Relaxed point defects in BaCaSi (Pnma)

Each is one defect in a periodic cell, named by the atoms that it adds and removes. Nearby atoms may have rearranged, and its site needn't be the most stable one. Unless it was free, the lattice is the bulk crystal's, which may come from another functional.

One Si vacancy (Ba16Ca16Si15, charge +2), relaxed in r2SCAN:
47
Lattice="-8.5739 0 9.1151 -8.5739 0 -9.1151 -8.5739 -10.1513 0" pbc="T T T"
Ca -14.066 -6.336 -8.416
Ba -16.894 -8.886 -7.53
Ba -12.607 -3.811 -6.168
Si -15.27 -6.349 -5.517
Si -6.7 -1.256 -5.526
Ca -9.777 -1.257 -5.267
Ca -15.933 -8.877 -3.94
Ca -15.927 -3.803 -3.898
Ca -7.352 -3.812 -3.896
Si -10.451 -3.81 -3.574
Si -18.957 -8.885 -3.544
Ba -13.012 -6.244 -2.976
Ba -4.437 -1.363 -2.98
Ba -13.102 -1.256 -2.955
Ba -17.462 -6.244 -1.657
Ba -8.876 -1.362 -1.658
Ba -8.784 -6.34 -1.608
Si -23.298 -8.882 -0.99
Si -14.731 -3.846 -0.991
Si -6.161 -3.763 -0.985
Ca -20.218 -8.882 -0.682
Ca -11.552 -8.881 -0.682
Ca -11.659 -3.803 -0.662
Ca -14.059 -6.287 0.74
Ca -14.058 -1.278 0.693
Ca -5.489 -1.332 0.753
Si -11.024 -6.374 0.961
Si -19.556 -6.348 0.983
Si -10.977 -1.274 0.98
Si -2.461 -1.243 0.971
Ba -16.994 -8.886 1.613
Ba -16.913 -3.816 1.611
Ba -8.348 -3.796 1.607
Ba -21.223 -8.884 2.948
Ba -12.601 -8.881 3.022
Ba -12.616 -3.813 2.956
Si -15.284 -6.361 3.561
Si -6.723 -1.245 3.553
Ca -9.783 -6.352 3.851
Ca -18.352 -6.336 3.869
Ca -9.792 -1.281 3.869
Ca -15.959 -8.89 5.247
Si -19.053 -8.89 5.54
Si -10.451 -3.809 5.548
Ba -13.113 -6.36 6.181
Ba -8.785 -1.279 7.519
Ca -11.668 -3.8 8.457

One Ba vacancy (Ba15Ca16Si16, charge -2), relaxed in r2SCAN:
47
Lattice="-8.5739 0 9.1151 -8.5739 0 -9.1151 -8.5739 -10.1513 0" pbc="T T T"
Ca -14.171 -6.481 -8.367
Ba -12.65 -3.812 -6.185
Ca -9.646 -1.071 -5.504
Si -15.174 -6.212 -5.423
Si -6.596 -1.396 -5.427
Ca -15.893 -8.886 -4.082
Ca -7.38 -3.871 -3.82
Ca -15.959 -3.742 -3.817
Si -18.994 -8.888 -3.604
Si -10.436 -3.759 -3.618
Ba -13.056 -1.258 -2.996
Ba -13.061 -6.303 -2.861
Ba -4.488 -1.315 -2.853
Ba -17.378 -6.383 -1.739
Ba -8.816 -1.238 -1.74
Ba -8.768 -6.493 -1.413
Si -23.213 -8.876 -1.132
Si -14.739 -8.877 -1.013
Si -6.185 -3.879 -0.922
Si -14.759 -3.719 -0.922
Ca -20.228 -8.881 -0.692
Ca -11.666 -3.731 -0.69
Ca -11.624 -8.88 -0.594
Ca -14.122 -6.325 0.686
Ca -5.554 -1.291 0.688
Ca -14.167 -1.13 0.753
Si -11.133 -6.254 0.934
Si -2.563 -1.365 0.942
Si -19.565 -6.391 0.99
Si -10.988 -1.227 0.989
Ba -16.948 -8.884 1.579
Ba -16.938 -3.855 1.629
Ba -8.375 -3.762 1.638
Ba -12.614 -8.882 2.922
Ba -12.647 -3.798 2.93
Ba -21.183 -8.874 2.997
Ca -9.648 -6.539 3.62
Si -15.31 -6.366 3.559
Si -6.734 -1.24 3.564
Ca -18.366 -6.342 3.93
Ca -9.794 -1.266 3.939
Ca -15.939 -8.885 5.217
Si -10.441 -3.863 5.491
Si -19.021 -8.889 5.595
Ba -13.05 -6.364 6.126
Ba -8.761 -1.097 7.731
Ca -11.655 -3.879 8.419

One Ca vacancy (Ba16Ca15Si16, charge -2), relaxed in r2SCAN:
47
Lattice="-8.5739 0 9.1151 -8.5739 0 -9.1151 -8.5739 -10.1513 0" pbc="T T T"
Ca -14.069 -6.276 -8.456
Ba -16.755 -8.877 -7.095
Ba -12.646 -3.834 -6.153
Si -15.254 -6.151 -5.628
Si -6.679 -1.463 -5.625
Ca -9.77 -1.302 -5.278
Ca -7.379 -3.86 -3.887
Ca -15.949 -3.757 -3.869
Si -19.237 -8.89 -3.619
Si -10.437 -3.809 -3.614
Ba -13.271 -6.51 -2.956
Ba -13.053 -1.266 -2.971
Ba -4.69 -1.12 -2.957
Ba -8.645 -0.972 -1.874
Ba -17.248 -6.631 -1.847
Ba -8.795 -6.369 -1.557
Si -14.703 -3.844 -1.019
Si -6.134 -3.752 -1.016
Si -23.384 -8.876 -0.876
Ca -11.616 -3.814 -0.759
Ca -20.287 -8.884 -0.679
Si -14.653 -8.881 -0.739
Ca -11.592 -8.877 -0.609
Ca -14.05 -6.317 0.729
Ca -14.075 -1.338 0.661
Ca -5.476 -1.293 0.731
Si -19.544 -6.371 0.925
Si -10.972 -1.261 0.93
Si -10.966 -6.308 0.994
Si -2.4 -1.315 0.991
Ba -16.941 -3.883 1.542
Ba -8.36 -3.726 1.555
Ba -16.933 -8.89 1.671
Ba -12.666 -8.879 2.876
Ba -21.315 -8.884 2.955
Ba -12.639 -3.781 2.956
Si -15.308 -6.379 3.612
Si -6.729 -1.23 3.616
Ca -9.767 -6.305 3.843
Ca -18.397 -6.352 3.897
Ca -9.817 -1.26 3.901
Ca -15.929 -8.887 5.289
Si -19.065 -8.888 5.54
Si -10.435 -3.811 5.514
Ba -13.056 -6.357 6.149
Ba -8.799 -1.226 7.576
Ca -11.62 -3.802 8.358

One interstitial Si atom (Ba16Ca16Si17, charge +4), relaxed in r2SCAN:
49
Lattice="-8.5739 0 9.1151 -8.5739 0 -9.1151 -8.5739 -10.1513 0" pbc="T T T"
Ca -14.154 -6.371 -8.415
Ba -16.919 -8.966 -7.406
Ba -12.696 -3.83 -6.226
Si -15.289 -6.306 -5.494
Si -6.728 -1.19 -5.449
Ca -9.808 -1.208 -5.224
Ca -15.871 -8.704 -3.861
Si -10.391 -3.841 -3.936
Ca -7.392 -3.816 -3.893
Ca -15.948 -3.831 -3.801
Si -19.04 -8.831 -3.551
Ba -4.529 -1.207 -2.902
Ba -12.901 -6.17 -2.776
Ba -12.917 -1.487 -2.785
Ba -8.587 -6.76 -1.729
Ba -8.571 -0.856 -1.702
Ba -17.448 -6.381 -1.539
Ca -9.86 -3.794 -1.141
Si -6.411 -3.814 -0.969
Si -23.351 -8.96 -0.907
Si -14.769 -8.846 -0.903
Si -14.69 -3.819 -0.799
Ca -20.337 -8.934 -0.667
Ca -11.747 -8.876 -0.677
Si -12.495 -3.821 0.06
Si -11.226 -5.854 0.627
Si -11.231 -1.795 0.669
Ca -5.564 -1.295 0.702
Ca -14.2 -6.371 0.805
Ca -14.197 -1.275 0.812
Si -19.649 -6.429 0.975
Si -2.486 -1.234 0.977
Ba -16.906 -8.859 1.734
Ba -17.16 -3.82 1.727
Ba -8.249 -3.843 1.829
Ba -12.743 -9.034 3.031
Ba -21.306 -8.763 3.035
Ba -12.792 -3.832 3.281
Si -6.724 -1.352 3.616
Si -15.3 -6.468 3.661
Ca -18.381 -6.44 3.869
Ca -9.841 -6.317 3.937
Ca -9.853 -1.356 3.917
Ca -15.886 -9.11 5.267
Si -19.033 -8.977 5.547
Si -10.43 -3.837 5.634
Ba -13.12 -6.451 6.229
Ba -8.89 -1.274 7.546
Ca -11.792 -3.829 8.406

One interstitial Si atom (Ba16Ca16Si17, charge -2), loosely relaxed in r2SCAN:
49
Lattice="-8.5739 0 9.1151 -8.5739 0 -9.1151 -8.5739 -10.1513 0" pbc="T T T"
Ca -14.033 -6.315 -8.362
Ba -16.844 -8.942 -7.472
Ba -12.633 -3.843 -5.942
Si -15.235 -6.377 -5.519
Si -6.623 -1.261 -5.44
Ca -9.635 -1.26 -5.154
Ca -16.014 -3.716 -4.261
Ca -15.866 -8.852 -3.784
Ca -7.241 -3.859 -3.718
Si -18.892 -8.867 -3.512
Si -10.274 -3.83 -3.531
Ba -12.944 -1.093 -3.26
Ba -4.456 -1.309 -2.901
Ba -13.137 -6.257 -2.705
Si -14.498 -3.233 -1.923
Ba -8.763 -6.419 -1.602
Ba -8.745 -1.253 -1.566
Ba -17.112 -6.093 -1.53
Si -14.651 -8.955 -0.949
Si -23.266 -8.847 -0.92
Si -6.07 -3.822 -0.917
Ca -11.571 -8.965 -0.668
Ca -20.183 -8.883 -0.652
Ca -11.738 -3.749 -0.724
Si -14.671 -4.288 0.067
Ca -14.056 -1.352 0.544
Ca -5.448 -1.3 0.721
Si -19.531 -6.364 1.034
Si -10.895 -6.441 1.016
Si -10.99 -1.273 0.975
Ca -13.969 -6.748 1.064
Si -2.363 -1.319 1.102
Ba -8.424 -3.849 1.45
Ba -16.928 -8.871 1.561
Ba -17.059 -3.903 2.01
Ba -12.692 -3.86 2.911
Ba -12.474 -8.985 3.029
Ba -21.259 -8.903 2.971
Si -6.771 -1.176 3.415
Si -15.274 -6.435 3.823
Ca -9.818 -1.244 3.835
Ca -9.735 -6.358 3.915
Ca -18.378 -6.461 3.985
Ca -15.918 -8.964 5.293
Si -19.016 -8.943 5.582
Si -10.426 -3.806 5.561
Ba -12.999 -6.377 6.242
Ba -8.69 -1.388 7.524
Ca -11.602 -3.822 8.522

One interstitial Si atom (Ba16Ca16Si17, charge +1, atomic moments summing to 0.4 μB), loosely relaxed in r2SCAN:
49
Lattice="-8.5739 0 9.1151 -8.5739 0 -9.1151 -8.5739 -10.1513 0" pbc="T T T"
Ca -13.984 -6.274 -8.486
Ba -16.873 -8.395 -7.62
Si -8.458 -1.254 -7.535
Ba -12.6 -3.845 -6.098
Si -15.242 -6.289 -5.551
Si -6.981 -1.274 -5.635
Ca -9.935 -1.266 -5.001
Ca -15.99 -8.851 -3.927
Ca -15.932 -3.818 -3.876
Ca -7.418 -3.844 -3.923
Si -19.006 -8.825 -3.528
Si -10.43 -3.862 -3.52
Ba -4.619 -1.28 -3.154
Ba -13.079 -6.38 -2.952
Ba -13.133 -1.264 -2.931
Ba -17.404 -6.39 -1.67
Ba -8.821 -6.29 -1.656
Ba -8.763 -1.267 -1.515
Si -14.692 -3.869 -1.052
Si -14.65 -8.968 -1.024
Si -23.255 -8.803 -1.046
Si -6.082 -3.724 -1.02
Ca -20.238 -8.893 -0.703
Ca -11.575 -8.909 -0.735
Ca -11.667 -3.788 -0.7
Ca -13.998 -6.417 0.623
Ca -14.229 -1.262 0.622
Ca -5.375 -1.273 0.707
Si -19.548 -6.366 0.966
Si -10.989 -6.33 0.96
Si -11.048 -1.268 1.013
Si -2.249 -1.28 1.185
Ba -16.872 -4.271 1.508
Ba -16.884 -8.944 1.598
Ba -8.308 -3.739 1.602
Ba -12.626 -3.832 2.843
Ba -21.194 -8.851 2.865
Ba -12.59 -8.832 3.003
Si -15.251 -6.397 3.557
Si -6.674 -1.266 3.553
Ca -18.374 -6.389 3.901
Ca -9.805 -6.286 3.896
Ca -9.778 -1.265 3.888
Ca -15.926 -8.873 5.244
Si -19.027 -8.895 5.522
Si -10.469 -3.794 5.514
Ba -13.089 -6.31 6.148
Ba -8.688 -1.277 7.507
Ca -11.584 -3.789 8.389

One interstitial Si atom (Ba16Ca16Si17, charge +3, atomic moments summing to 0.3 μB), relaxed in r2SCAN:
49
Lattice="-8.5739 0 9.1151 -8.5739 0 -9.1151 -8.5739 -10.1513 0" pbc="T T T"
Ca -14.151 -6.379 -8.414
Ba -16.914 -8.97 -7.403
Ba -12.706 -3.827 -6.234
Si -15.297 -6.308 -5.516
Si -6.74 -1.187 -5.432
Ca -9.822 -1.204 -5.225
Si -10.392 -3.837 -3.952
Ca -15.861 -8.69 -3.856
Ca -7.386 -3.822 -3.888
Ca -15.945 -3.829 -3.819
Si -19.03 -8.821 -3.564
Ba -4.518 -1.206 -2.902
Ba -12.894 -6.096 -2.728
Ba -12.898 -1.562 -2.73
Ba -8.575 -6.76 -1.744
Ba -8.563 -0.863 -1.728
Ba -17.44 -6.352 -1.546
Ca -9.905 -3.805 -1.138
Si -6.399 -3.814 -0.966
Si -23.347 -8.969 -0.9
Si -14.772 -8.831 -0.889
Si -14.756 -3.825 -0.805
Ca -20.324 -8.957 -0.678
Ca -11.749 -8.846 -0.675
Si -12.502 -3.827 0.009
Si -11.213 -5.875 0.65
Si -11.215 -1.775 0.686
Ca -5.569 -1.281 0.702
Ca -14.193 -6.35 0.836
Ca -14.191 -1.304 0.832
Si -19.65 -6.433 0.968
Si -2.493 -1.229 0.971
Ba -16.912 -8.869 1.728
Ba -17.163 -3.822 1.742
Ba -8.276 -3.835 1.815
Ba -12.739 -9.032 3.047
Ba -21.314 -8.765 3.034
Ba -12.76 -3.822 3.231
Si -6.732 -1.349 3.596
Si -15.312 -6.472 3.685
Ca -18.395 -6.45 3.88
Ca -9.851 -6.316 3.918
Ca -9.856 -1.35 3.915
Ca -15.87 -9.122 5.267
Si -19.031 -8.983 5.55
Si -10.43 -3.835 5.631
Ba -13.094 -6.446 6.219
Ba -8.878 -1.303 7.555
Ca -11.784 -3.828 8.406

One interstitial Si atom (Ba16Ca16Si17, charge -1, atomic moments summing to 0.3 μB), relaxed in r2SCAN:
49
Lattice="-8.5739 0 9.1151 -8.5739 0 -9.1151 -8.5739 -10.1513 0" pbc="T T T"
Ca -14.035 -6.331 -8.378
Ba -16.834 -8.936 -7.478
Ba -12.631 -3.848 -6.006
Si -15.23 -6.384 -5.522
Si -6.632 -1.27 -5.467
Ca -9.638 -1.264 -5.173
Ca -16.012 -3.738 -4.251
Ca -15.876 -8.858 -3.804
Ca -7.271 -3.847 -3.727
Si -18.902 -8.869 -3.524
Si -10.324 -3.826 -3.536
Ba -12.932 -1.064 -3.238
Ba -4.469 -1.309 -2.915
Ba -13.124 -6.304 -2.734
Si -14.501 -3.264 -1.864
Ba -8.759 -6.412 -1.599
Ba -8.748 -1.233 -1.578
Ba -17.116 -6.119 -1.539
Si -14.661 -8.957 -0.955
Si -23.259 -8.869 -0.943
Si -6.079 -3.823 -0.921
Ca -11.582 -8.958 -0.664
Ca -20.172 -8.863 -0.653
Ca -11.687 -3.741 -0.697
Si -14.619 -4.303 0.106
Ca -14.02 -1.343 0.576
Ca -5.454 -1.291 0.724
Si -19.523 -6.355 1.036
Si -10.938 -6.422 1.014
Si -10.967 -1.266 0.977
Ca -13.996 -6.787 1.092
Si -2.357 -1.324 1.082
Ba -8.401 -3.816 1.462
Ba -16.942 -8.888 1.576
Ba -17.048 -3.907 1.985
Ba -12.451 -8.982 3.027
Ba -21.248 -8.916 2.976
Ba -12.679 -3.842 2.963
Si -6.762 -1.189 3.441
Si -15.294 -6.42 3.824
Ca -9.816 -1.248 3.848
Ca -9.737 -6.352 3.916
Ca -18.381 -6.459 3.984
Ca -15.928 -8.951 5.285
Si -19.023 -8.942 5.592
Si -10.408 -3.805 5.576
Ba -13.012 -6.365 6.234
Ba -8.727 -1.339 7.512
Ca -11.606 -3.832 8.499

One interstitial Ba atom (Ba17Ca16Si16, charge +2), relaxed in r2SCAN:
49
Lattice="-8.5739 0 9.1151 -8.5739 0 -9.1151 -8.5739 -10.1513 0" pbc="T T T"
Ca -14.032 -6.317 -8.432
Ba -17.016 -8.376 -7.358
Ba -12.665 -3.8 -6.152
Si -15.281 -6.281 -5.478
Si -6.655 -1.25 -5.497
Ca -9.811 -1.265 -5.211
Ca -15.946 -8.867 -3.852
Ca -7.365 -3.825 -3.878
Ca -15.926 -3.791 -3.84
Si -19.006 -8.851 -3.612
Si -10.43 -3.845 -3.617
Ba -13.104 -6.346 -2.907
Ba -13.11 -1.277 -2.925
Ba -4.557 -1.258 -2.893
Ba -17.352 -6.338 -1.657
Ba -8.722 -1.267 -1.687
Ba -8.77 -6.34 -1.623
Si -14.709 -8.854 -0.973
Si -6.144 -3.83 -0.98
Si -14.746 -3.729 -0.853
Si -23.304 -8.959 -0.847
Ca -20.137 -8.866 -0.735
Ca -11.618 -8.869 -0.667
Ca -11.558 -3.823 -0.728
Ca -14.046 -6.364 0.699
Ba -16.445 -1.275 0.729
Ca -13.536 -1.271 0.7
Ca -5.546 -1.269 0.705
Si -10.737 -1.284 0.853
Si -19.563 -6.398 0.972
Si -10.996 -6.303 0.983
Si -2.463 -1.28 0.953
Ba -16.885 -8.902 1.609
Ba -8.303 -3.778 1.624
Ba -17.062 -4.325 1.75
Ba -12.655 -8.888 2.961
Ba -21.299 -8.807 2.954
Ba -12.72 -3.864 2.951
Si -15.274 -6.404 3.629
Si -6.74 -1.261 3.639
Ca -9.875 -1.25 3.666
Ca -9.881 -6.234 3.939
Ca -18.441 -6.457 3.958
Ca -15.919 -8.886 5.278
Si -19.099 -8.898 5.487
Si -10.527 -3.796 5.486
Ba -13.103 -6.34 6.201
Ba -9.099 -1.271 6.92
Ca -11.637 -3.81 8.434

One interstitial Ca atom (Ba16Ca17Si16, charge +2), relaxed in r2SCAN:
49
Lattice="-8.5739 0 9.1151 -8.5739 0 -9.1151 -8.5739 -10.1513 0" pbc="T T T"
Ca -14.045 -6.318 -8.433
Ba -17.007 -8.413 -7.356
Ba -12.656 -3.811 -6.148
Si -6.73 -1.255 -5.609
Si -15.277 -6.275 -5.484
Ca -9.813 -1.267 -5.232
Ca -15.958 -8.873 -3.862
Ca -7.379 -3.82 -3.878
Ca -15.929 -3.792 -3.843
Si -19.019 -8.852 -3.597
Si -10.449 -3.847 -3.601
Ba -4.574 -1.262 -2.979
Ba -13.105 -6.354 -2.908
Ba -13.13 -1.275 -2.915
Ba -8.754 -1.268 -1.662
Ba -17.373 -6.349 -1.648
Ba -8.794 -6.323 -1.623
Si -14.692 -8.871 -0.99
Si -6.122 -3.808 -0.993
Si -23.405 -9.023 -0.791
Si -14.842 -3.657 -0.793
Ca -20.176 -8.882 -0.717
Ca -11.598 -8.876 -0.679
Ca -11.596 -3.806 -0.712
Ca -14.058 -6.365 0.692
Ca -13.627 -1.273 0.713
Ca -5.452 -1.268 0.678
Ca -16.492 -1.267 0.812
Si -10.791 -1.279 0.89
Si -2.304 -1.276 0.923
Si -19.577 -6.396 0.961
Si -11.007 -6.305 0.973
Ba -16.88 -8.921 1.595
Ba -8.3 -3.761 1.606
Ba -17.042 -4.288 1.747
Ba -21.283 -8.821 2.928
Ba -12.711 -3.855 2.938
Ba -12.649 -8.874 2.968
Si -15.271 -6.405 3.632
Si -6.704 -1.259 3.607
Ca -9.845 -1.259 3.707
Ca -18.437 -6.455 3.941
Ca -9.873 -6.23 3.929
Ca -15.928 -8.889 5.271
Si -19.088 -8.906 5.487
Si -10.51 -3.785 5.49
Ba -13.108 -6.342 6.205
Ba -9.029 -1.266 7.048
Ca -11.61 -3.806 8.425

Si in place of one Ba atom (Ba15Ca16Si17, charge +2), loosely relaxed in r2SCAN:
48
Lattice="-8.5739 0 9.1151 -8.5739 0 -9.1151 -8.5739 -10.1513 0" pbc="T T T"
Ca -14.047 -6.225 -8.432
Si -15.54 -8.887 -7.09
Ba -12.581 -3.74 -6.228
Si -15.277 -6.775 -5.78
Si -6.732 -0.849 -5.815
Ca -9.777 -0.907 -5.592
Ca -16.03 -8.888 -3.848
Ca -16.027 -3.792 -3.847
Ca -7.452 -3.841 -3.822
Si -10.45 -3.703 -3.673
Si -19.211 -8.887 -3.551
Ba -13.01 -1.381 -3.039
Ba -13.078 -6.441 -2.946
Ba -4.494 -1.185 -2.949
Ba -17.499 -6.366 -1.69
Ba -8.93 -1.236 -1.685
Ba -8.783 -6.48 -1.286
Si -14.792 -3.811 -1.055
Si -14.745 -8.884 -1.02
Si -6.211 -3.79 -1.043
Ca -11.683 -3.825 -0.785
Ca -20.29 -8.877 -0.653
Ca -11.589 -8.89 -0.531
Si -23.467 -8.88 -0.339
Ca -14.179 -6.317 0.622
Ca -5.599 -1.304 0.627
Ca -14.045 -1.378 0.676
Si -11.199 -6.23 0.922
Si -2.618 -1.376 0.925
Si -19.559 -6.332 0.984
Si -10.98 -1.284 0.981
Ba -16.947 -8.88 1.575
Ba -17.023 -3.883 1.589
Ba -8.472 -3.71 1.581
Ba -20.927 -8.875 2.934
Ba -12.79 -8.887 2.899
Ba -12.583 -3.871 2.876
Ca -9.766 -6.716 3.518
Si -15.312 -6.324 3.601
Si -6.737 -1.28 3.602
Ca -18.344 -6.331 4.008
Ca -9.771 -1.274 4.007
Ca -15.962 -8.883 5.271
Si -10.45 -3.915 5.439
Si -18.95 -8.891 5.688
Ba -13.019 -6.234 6.088
Ba -8.778 -1.137 7.821
Ca -11.671 -3.786 8.34

Si in place of one Ba atom (Ba15Ca16Si17, charge -2), loosely relaxed in r2SCAN:
48
Lattice="-8.5739 0 9.1151 -8.5739 0 -9.1151 -8.5739 -10.1513 0" pbc="T T T"
Ca -14.151 -6.414 -8.41
Si -8.534 -0.38 -7.366
Ba -12.649 -3.855 -6.102
Si -6.95 -1.414 -5.597
Si -15.186 -6.179 -5.472
Ca -9.938 -1.281 -4.978
Ca -16.104 -8.893 -4.433
Ca -7.429 -3.904 -3.793
Ca -15.967 -3.741 -3.847
Si -19.017 -8.831 -3.474
Si -10.446 -3.867 -3.476
Ba -4.671 -1.241 -3.065
Ba -13.149 -1.196 -2.914
Ba -13.093 -6.356 -2.832
Ba -17.358 -6.388 -1.78
Ba -8.735 -1.144 -1.547
Ba -8.782 -6.493 -1.366
Si -23.159 -8.778 -1.224
Si -14.647 -8.942 -0.984
Si -14.759 -3.747 -0.99
Si -6.094 -3.747 -0.93
Ca -20.237 -8.843 -0.653
Ca -11.702 -3.696 -0.682
Ca -11.53 -8.876 -0.584
Ca -14.125 -6.318 0.692
Ca -14.326 -1.042 0.693
Ca -5.359 -1.244 0.75
Si -11.163 -6.203 0.935
Si -19.57 -6.353 1.013
Si -11.048 -1.198 1.058
Si -2.273 -1.35 1.201
Ba -16.897 -8.842 1.602
Ba -16.952 -3.81 1.578
Ba -8.35 -3.678 1.62
Ba -12.662 -3.785 2.878
Ba -21.136 -8.783 2.962
Ba -12.466 -8.848 2.981
Ca -9.646 -6.536 3.531
Si -6.713 -1.223 3.547
Si -15.299 -6.339 3.555
Ca -18.35 -6.314 3.939
Ca -9.801 -1.232 3.961
Ca -15.911 -8.823 5.195
Si -10.46 -3.826 5.477
Si -19.024 -8.857 5.601
Ba -13.017 -6.318 6.088
Ba -8.7 -1.104 7.65
Ca -11.602 -3.827 8.401

Si in place of one Ba atom (Ba15Ca16Si17, charge -4), relaxed in r2SCAN:
48
Lattice="-8.5739 0 9.1151 -8.5739 0 -9.1151 -8.5739 -10.1513 0" pbc="T T T"
Ca -13.995 -6.448 -8.483
Si -16.051 -7.712 -6.936
Ca -9.212 -0.029 -6.304
Ba -12.494 -3.728 -6.09
Si -6.642 -1.475 -5.372
Si -15.033 -6.209 -5.348
Ca -15.848 -8.822 -4.043
Ca -15.939 -3.76 -3.832
Ca -7.466 -4.048 -3.738
Si -18.979 -8.868 -3.628
Si -10.498 -4.043 -3.414
Ba -13.002 -1.298 -2.969
Ba -4.536 -1.363 -2.861
Ba -12.999 -6.345 -2.708
Ba -8.887 -1.311 -2.052
Ba -17.372 -6.347 -1.727
Si -23.087 -8.925 -1.363
Ba -8.73 -6.727 -1.087
Si -14.815 -8.945 -0.986
Si -6.147 -3.923 -0.951
Si -14.873 -3.713 -0.865
Ca -20.178 -8.895 -0.738
Ca -11.733 -8.954 -0.566
Ca -11.72 -3.8 -0.602
Ca -14.304 -6.36 0.719
Ca -5.614 -1.375 0.665
Ca -14.267 -1.024 0.735
Si -2.556 -1.373 0.859
Si -11.027 -1.255 0.917
Si -19.497 -6.386 0.982
Si -11.364 -6.342 0.999
Ba -17.032 -8.997 1.528
Ba -8.308 -4.022 1.618
Ba -17.041 -3.768 1.825
Ba -12.729 -3.795 2.907
Ba -21.333 -8.863 2.952
Ba -12.786 -8.927 3.031
Ca -9.736 -6.569 3.627
Si -15.396 -6.417 3.57
Si -6.762 -1.311 3.552
Ca -9.848 -1.337 3.832
Ca -18.437 -6.473 4.003
Ca -16.017 -8.928 5.179
Si -10.44 -3.856 5.468
Si -19.103 -9.008 5.601
Ba -13.064 -6.415 6.028
Ba -8.826 -1.242 7.546
Ca -11.653 -3.905 8.394

Si in place of one Ba atom (Ba15Ca16Si17, charge +1, atomic moments summing to 0.3 μB), relaxed in r2SCAN:
48
Lattice="-8.5739 0 9.1151 -8.5739 0 -9.1151 -8.5739 -10.1513 0" pbc="T T T"
Ca -14.035 -6.239 -8.409
Si -15.759 -8.887 -7.056
Ba -12.56 -3.74 -6.211
Si -15.227 -6.696 -5.723
Si -6.653 -0.925 -5.74
Ca -9.683 -0.788 -5.703
Ca -15.997 -8.888 -3.861
Ca -16.034 -3.8 -3.854
Ca -7.456 -3.82 -3.84
Si -10.458 -3.74 -3.653
Si -19.202 -8.884 -3.563
Ba -12.988 -1.377 -3.037
Ba -13.074 -6.405 -2.933
Ba -4.493 -1.215 -2.933
Ba -17.493 -6.36 -1.735
Ba -8.918 -1.246 -1.734
Ba -8.773 -6.493 -1.284
Si -14.754 -8.882 -1.015
Si -14.796 -3.803 -1.046
Si -6.216 -3.803 -1.035
Ca -11.679 -3.816 -0.771
Ca -20.294 -8.879 -0.64
Ca -11.614 -8.886 -0.55
Si -23.474 -8.879 -0.335
Ca -14.19 -6.318 0.627
Ca -5.612 -1.306 0.633
Ca -14.04 -1.36 0.696
Si -11.213 -6.232 0.908
Si -2.635 -1.38 0.905
Si -19.533 -6.34 0.969
Si -10.964 -1.281 0.961
Ba -16.96 -8.881 1.577
Ba -17.025 -3.893 1.607
Ba -8.467 -3.714 1.597
Ba -21.029 -8.878 2.928
Ba -12.81 -8.88 2.895
Ba -12.566 -3.866 2.887
Ca -9.691 -6.814 3.423
Si -15.313 -6.331 3.613
Si -6.736 -1.277 3.615
Ca -18.355 -6.354 4.003
Ca -9.784 -1.259 4.001
Ca -15.959 -8.888 5.292
Si -10.464 -3.882 5.453
Si -18.961 -8.892 5.68
Ba -13 -6.237 6.085
Ba -8.765 -1.123 7.826
Ca -11.673 -3.8 8.351

Si in place of one Ba atom (Ba15Ca16Si17, charge -1, atomic moments summing to 0.3 μB), relaxed in r2SCAN:
48
Lattice="-8.5739 0 9.1151 -8.5739 0 -9.1151 -8.5739 -10.1513 0" pbc="T T T"
Ca -14.153 -6.402 -8.415
Si -10.81 -1.311 -7.898
Si -8.484 -0.593 -7.442
Ba -12.659 -3.872 -6.096
Si -6.984 -1.384 -5.616
Si -15.195 -6.178 -5.485
Ca -9.953 -1.298 -4.979
Ca -16.118 -8.862 -4.439
Ca -7.444 -3.895 -3.78
Ca -15.96 -3.752 -3.845
Si -19.017 -8.821 -3.502
Si -10.45 -3.863 -3.476
Ba -4.66 -1.202 -3.061
Ba -13.151 -1.21 -2.914
Ba -13.103 -6.37 -2.834
Ba -17.341 -6.399 -1.758
Ba -8.737 -1.134 -1.55
Ba -8.781 -6.483 -1.357
Si -23.182 -8.781 -1.192
Si -14.643 -8.936 -0.968
Si -14.743 -3.753 -0.989
Si -6.082 -3.722 -0.935
Ca -20.24 -8.84 -0.671
Ca -11.685 -3.711 -0.68
Ca -11.519 -8.868 -0.574
Ca -14.101 -6.328 0.692
Ca -14.278 -1.077 0.666
Ca -5.375 -1.235 0.756
Si -19.566 -6.328 0.997
Si -11.143 -6.211 0.959
Si -11.039 -1.188 1.049
Ba -16.894 -8.854 1.623
Ba -16.937 -3.927 1.572
Ba -8.345 -3.674 1.606
Ba -21.14 -8.782 2.927
Ba -12.662 -3.776 2.873
Ba -12.528 -8.808 2.997
Ca -9.694 -6.419 3.612
Si -15.294 -6.322 3.566
Si -6.708 -1.213 3.562
Ca -18.357 -6.317 3.961
Ca -9.801 -1.231 3.953
Ca -15.927 -8.815 5.213
Si -10.463 -3.819 5.478
Si -19.043 -8.858 5.595
Ba -13.039 -6.296 6.121
Ba -8.687 -1.128 7.587
Ca -11.59 -3.809 8.389
